Relaxed structures: Sc(0001) on SrF2(111) (fluorite structure)

The metal film is strained to fit the substrate, and the learned potential PET-MAD placed it. DFT then relaxed the substrate's upper half and the film's two nearest planes, with the rest of the film rigid.

The interface (54 F, 52 Sc and 27 Sr atoms), relaxed in r2SCAN+rVV10:
133
Lattice="12.2258 0 0 6.1129 10.5879 0 0 0 29.5472" pbc="T T F"
F 4.082 2.352 5.5
F 8.157 2.352 5.5
F 12.233 2.352 5.5
F 6.12 5.881 5.5
F 10.195 5.881 5.5
F 14.27 5.881 5.5
F 8.157 9.411 5.5
F 12.233 9.411 5.5
F 16.308 9.411 5.5
Sr 2.042 1.176 6.324
Sr 6.117 1.176 6.324
Sr 10.193 1.176 6.324
Sr 4.08 4.706 6.324
Sr 8.155 4.706 6.324
Sr 12.23 4.706 6.324
Sr 6.117 8.235 6.324
Sr 10.193 8.235 6.324
Sr 14.268 8.235 6.324
F 0.005 0.001 7.173
F 4.081 0.001 7.173
F 8.156 0.001 7.173
F 2.043 3.53 7.173
F 6.118 3.53 7.173
F 10.194 3.53 7.173
F 4.081 7.059 7.173
F 8.156 7.059 7.173
F 12.231 7.059 7.173
F 2.039 1.176 8.812
F 6.115 1.176 8.812
F 10.19 1.176 8.812
F 4.077 4.705 8.812
F 8.152 4.705 8.812
F 12.227 4.705 8.812
F 6.115 8.234 8.812
F 10.19 8.234 8.812
F 14.265 8.234 8.812
Sr 0 0 9.662
Sr 4.075 0 9.662
Sr 8.151 0 9.662
Sr 2.038 3.529 9.662
Sr 6.113 3.529 9.662
Sr 10.188 3.529 9.662
Sr 4.075 7.059 9.662
Sr 8.151 7.059 9.662
Sr 12.226 7.059 9.662
F 4.052 2.402 10.532
F 12.221 2.353 10.512
F 6.154 5.875 10.484
F 10.242 5.894 10.546
F 14.266 5.876 10.539
F 8.147 9.424 10.47
F 12.207 9.414 10.547
F 16.288 9.409 10.491
F 8.132 2.317 10.55
F 4.189 6.995 12.091
F 8.241 7.125 12.127
F 18.32 10.559 12.119
F 4.022 0.096 12.152
F 6.163 3.548 12.212
F 10.074 3.515 12.166
F 14.148 3.598 12.238
F 12.371 7.121 12.28
F 14.237 10.545 12.265
Sr 6.263 5.925 12.945
Sr 16.349 9.352 12.934
Sr 8.145 9.466 12.945
Sr 12.125 2.305 12.979
Sr 3.956 2.488 13.013
Sr 10.312 5.984 13.028
Sr 14.383 5.873 13.102
Sr 12.15 9.528 13.109
Sr 8.109 2.328 13.188
F 10.237 0.989 13.933
F 1.879 1.162 13.877
F 6.168 8.237 13.911
F 10.105 8.393 13.904
F 5.754 1.273 14.012
F 4.422 4.81 14.046
F 8.319 5.093 14.054
F 11.578 4.274 14.238
F 15.163 7.797 14.255
Sc 1.665 0.933 16.014
Sc 6.427 8.325 16.04
Sc 10.269 0.556 16.051
Sc 5.073 1.427 16.099
Sc 8.498 5.598 16.122
Sc 9.948 8.824 16.053
Sc 11.189 3.744 16.233
Sc 5.148 4.748 16.162
Sc 15.308 7.425 16.282
Sc 12.283 6.687 16.619
Sc 14.362 4.176 16.663
Sc 13.313 9.818 16.702
Sc 7.985 2.588 16.796
Sc 11.795 1.574 18.604
Sc 16.844 8.939 18.633
Sc 6.837 6.381 18.65
Sc 7.915 9.602 18.663
Sc 2.848 2.232 18.815
Sc 10.183 7.145 18.776
Sc 11.198 10.35 18.807
Sc 5.98 3.102 18.856
Sc 9.368 3.992 18.908
Sc 3.645 5.58 18.871
Sc 8.482 0.676 18.989
Sc 12.611 4.75 18.991
Sc 13.585 7.95 19.002
Sc 10.263 0.137 21.408
Sc 1.329 0.951 21.408
Sc 4.621 1.766 21.408
Sc 7.912 2.58 21.408
Sc 11.204 3.395 21.408
Sc 14.495 4.209 21.408
Sc 5.561 5.024 21.408
Sc 8.853 5.838 21.408
Sc 12.144 6.652 21.408
Sc 15.436 7.467 21.408
Sc 6.501 8.281 21.408
Sc 9.793 9.096 21.408
Sc 13.085 9.91 21.408
Sc 8.382 0.68 24.001
Sc 11.674 1.494 24.001
Sc 2.74 2.309 24.001
Sc 6.031 3.123 24.001
Sc 9.323 3.938 24.001
Sc 12.614 4.752 24.001
Sc 3.68 5.566 24.001
Sc 6.972 6.381 24.001
Sc 10.263 7.195 24.001
Sc 13.555 8.01 24.001
Sc 16.846 8.824 24.001
Sc 7.912 9.639 24.001
Sc 11.204 10.453 24.001

The substrate's slab alone (54 F and 27 Sr atoms), relaxed in r2SCAN+rVV10:
81
Lattice="12.2258 0 0 6.1129 10.5879 0 0 0 29.5472" pbc="T T F"
F 4.082 2.352 5.5
F 8.157 2.352 5.5
F 12.233 2.352 5.5
F 6.12 5.881 5.5
F 10.195 5.881 5.5
F 14.27 5.881 5.5
F 8.157 9.411 5.5
F 12.233 9.411 5.5
F 16.308 9.411 5.5
Sr 2.042 1.176 6.324
Sr 6.117 1.176 6.324
Sr 10.193 1.176 6.324
Sr 4.08 4.706 6.324
Sr 8.155 4.706 6.324
Sr 12.23 4.706 6.324
Sr 6.117 8.235 6.324
Sr 10.193 8.235 6.324
Sr 14.268 8.235 6.324
F 0.005 0.001 7.173
F 4.081 0.001 7.173
F 8.156 0.001 7.173
F 2.043 3.53 7.173
F 6.118 3.53 7.173
F 10.194 3.53 7.173
F 4.081 7.059 7.173
F 8.156 7.059 7.173
F 12.231 7.059 7.173
F 2.039 1.176 8.812
F 6.115 1.176 8.812
F 10.19 1.176 8.812
F 4.077 4.705 8.812
F 8.152 4.705 8.812
F 12.227 4.705 8.812
F 6.115 8.234 8.812
F 10.19 8.234 8.812
F 14.265 8.234 8.812
Sr 0 0 9.663
Sr 4.075 0 9.663
Sr 8.151 0 9.663
Sr 2.038 3.529 9.663
Sr 6.113 3.529 9.663
Sr 10.188 3.529 9.663
Sr 4.075 7.059 9.663
Sr 8.151 7.059 9.663
Sr 12.226 7.059 9.663
F 4.077 2.353 10.514
F 8.152 2.353 10.514
F 12.227 2.353 10.514
F 6.114 5.882 10.514
F 10.189 5.882 10.514
F 14.265 5.882 10.514
F 8.152 9.412 10.514
F 12.227 9.412 10.514
F 16.302 9.412 10.514
F 2.039 3.526 12.153
F 6.114 3.526 12.153
F 10.19 3.526 12.153
F 4.077 7.055 12.153
F 8.152 7.055 12.153
F 12.227 7.055 12.153
F 6.114 10.584 12.153
F 10.19 10.584 12.153
F 14.265 10.584 12.153
Sr 4.075 2.35 13.002
Sr 8.15 2.35 13.002
Sr 12.225 2.35 13.002
Sr 6.112 5.88 13.002
Sr 10.188 5.88 13.002
Sr 14.263 5.88 13.002
Sr 8.15 9.409 13.002
Sr 12.225 9.409 13.002
Sr 16.301 9.409 13.002
F 2.038 1.174 13.824
F 6.113 1.174 13.824
F 10.188 1.174 13.824
F 4.075 4.703 13.824
F 8.151 4.703 13.824
F 12.226 4.703 13.824
F 6.113 8.232 13.824
F 10.188 8.232 13.824
F 14.264 8.232 13.824

The strained film alone (52 Sc atoms), relaxed in r2SCAN+rVV10:
52
Lattice="12.2258 0 0 6.1129 10.5879 0 0 0 29.5472" pbc="T T F"
Sc 1.522 0.76 16.197
Sc 4.813 1.575 16.197
Sc 8.105 2.389 16.197
Sc 11.397 3.204 16.197
Sc 2.462 4.018 16.197
Sc 5.754 4.833 16.197
Sc 9.045 5.647 16.197
Sc 12.337 6.462 16.197
Sc 15.629 7.276 16.197
Sc 6.694 8.09 16.197
Sc 9.986 8.905 16.197
Sc 13.277 9.719 16.197
Sc 16.569 10.534 16.197
Sc 8.583 0.496 18.669
Sc 11.875 1.31 18.669
Sc 2.941 2.125 18.669
Sc 6.232 2.939 18.669
Sc 9.524 3.754 18.669
Sc 12.815 4.568 18.669
Sc 3.881 5.383 18.669
Sc 7.173 6.197 18.669
Sc 10.464 7.011 18.669
Sc 13.756 7.826 18.669
Sc 17.047 8.64 18.669
Sc 8.113 9.455 18.669
Sc 11.405 10.269 18.669
Sc 1.53 0.774 21.228
Sc 4.822 1.588 21.228
Sc 8.114 2.403 21.228
Sc 11.405 3.217 21.228
Sc 2.471 4.032 21.228
Sc 5.762 4.846 21.228
Sc 9.054 5.661 21.228
Sc 12.346 6.475 21.228
Sc 15.637 7.29 21.228
Sc 6.703 8.104 21.228
Sc 9.994 8.918 21.228
Sc 13.286 9.733 21.228
Sc 16.578 10.547 21.228
Sc 8.584 0.502 23.821
Sc 11.875 1.317 23.821
Sc 2.941 2.131 23.821
Sc 6.233 2.946 23.821
Sc 9.524 3.76 23.821
Sc 12.816 4.575 23.821
Sc 3.882 5.389 23.821
Sc 7.173 6.204 23.821
Sc 10.465 7.018 23.821
Sc 13.756 7.832 23.821
Sc 17.048 8.647 23.821
Sc 8.114 9.461 23.821
Sc 11.405 10.276 23.821
